Relaxed crystal structures

Ba4Sb2O (I4/mmm), relaxed in PBE:
{"group": "I4/mmm", "cell": {"a": 5.285, "c": 18.425}, "sites": [["Ba", "4c", 0, 0.5, 0], ["Ba", "4e", 0, 0, 0.1714], ["Sb", "4e", 0, 0, 0.3624], ["O", "2a", 0, 0, 0]]}

KBa4Sb3O (I4/mcm), relaxed in PBE:
{"group": "I4/mcm", "cell": {"a": 8.934, "c": 16.732}, "sites": [["K", "4c", 0, 0, 0], ["Ba", "16l", 0.157, 0.657, 0.1545], ["Sb", "4a", 0, 0, 0.25], ["Sb", "8h", 0.3844, 0.8844, 0], ["O", "4b", 0, 0.5, 0.25]]}
